Relaxed structures from a DFT study of the reaction AlH3(N(CH3)3)* → AlH2(N(CH3)3)* + H* on Al/Ni-terminated NiAl(110) precovered with 4.3 CO per nm²

They can include metastable forms and reference structures, such as a clean host or a free molecule. Learned potentials proposed many of the starting structures, and made any amorphous part.

A slab (Al32C4Ni32O4), relaxed in rev-vdW-DF2 with the first 32 atoms held:
72
Lattice="9.9787 0 0 -3.3262 9.408 0 0 0 25" pbc="T T F"
Ni 0 0 6
Al 2.495 0 6
Ni 4.989 0 6
Al 7.484 0 6
Al -0.832 2.352 6
Ni 1.663 2.352 6
Al 4.158 2.352 6
Ni 6.652 2.352 6
Ni -1.663 4.704 6
Al 0.832 4.704 6
Ni 3.326 4.704 6
Al 5.821 4.704 6
Al -2.495 7.056 6
Ni 0 7.056 6
Al 2.495 7.056 6
Ni 4.989 7.056 6
Al 0.832 1.176 8.037
Ni 3.326 1.176 8.037
Al 5.821 1.176 8.037
Ni 8.316 1.176 8.037
Ni 0 3.528 8.037
Al 2.495 3.528 8.037
Ni 4.989 3.528 8.037
Al 7.484 3.528 8.037
Al -0.832 5.88 8.037
Ni 1.663 5.88 8.037
Al 4.158 5.88 8.037
Ni 6.653 5.88 8.037
Ni -1.663 8.232 8.037
Al 0.832 8.232 8.037
Ni 3.326 8.232 8.037
Al 5.821 8.232 8.037
Al -2.476 7.06 10.03
Ni 5.003 7.062 10.006
Al -0.847 9.399 10.03
Ni 1.652 9.398 10.005
Al 7.49 0.015 10.053
Ni 9.952 0.009 10.068
Ni 6.651 2.343 10.12
Al 9.139 2.346 10.104
Ni 1.628 2.358 10.06
Al 4.161 2.368 10.067
Ni -1.622 4.696 10.055
Al 0.847 4.707 10.104
Ni 3.336 4.712 10.115
Al 5.826 4.684 10.068
Ni 0.03 7.042 10.067
Al 2.492 7.037 10.053
Ni 3.286 1.14 11.948
Ni 3.331 8.228 11.925
Ni 6.703 5.907 11.952
Ni -1.658 8.227 11.978
Al 0.85 1.129 12.13
Al 5.748 1.119 12.087
Al 2.506 3.484 12.083
Al 7.496 3.568 12.085
Al -0.838 5.917 12.131
Al 4.241 5.927 12.089
Al 5.847 8.189 12.136
Al 0.814 8.267 12.135
Ni 8.241 1.125 12.189
Ni 0.014 3.521 12.198
Ni 5.003 3.524 12.224
Ni 1.751 5.923 12.191
C 8.107 1.031 13.949
C 1.884 6.026 13.949
C 0.028 3.513 13.967
C 5.01 3.51 13.989
O 8.005 0.952 15.098
O 0.035 3.511 15.123
O 5.015 3.503 15.144
O 1.987 6.111 15.097
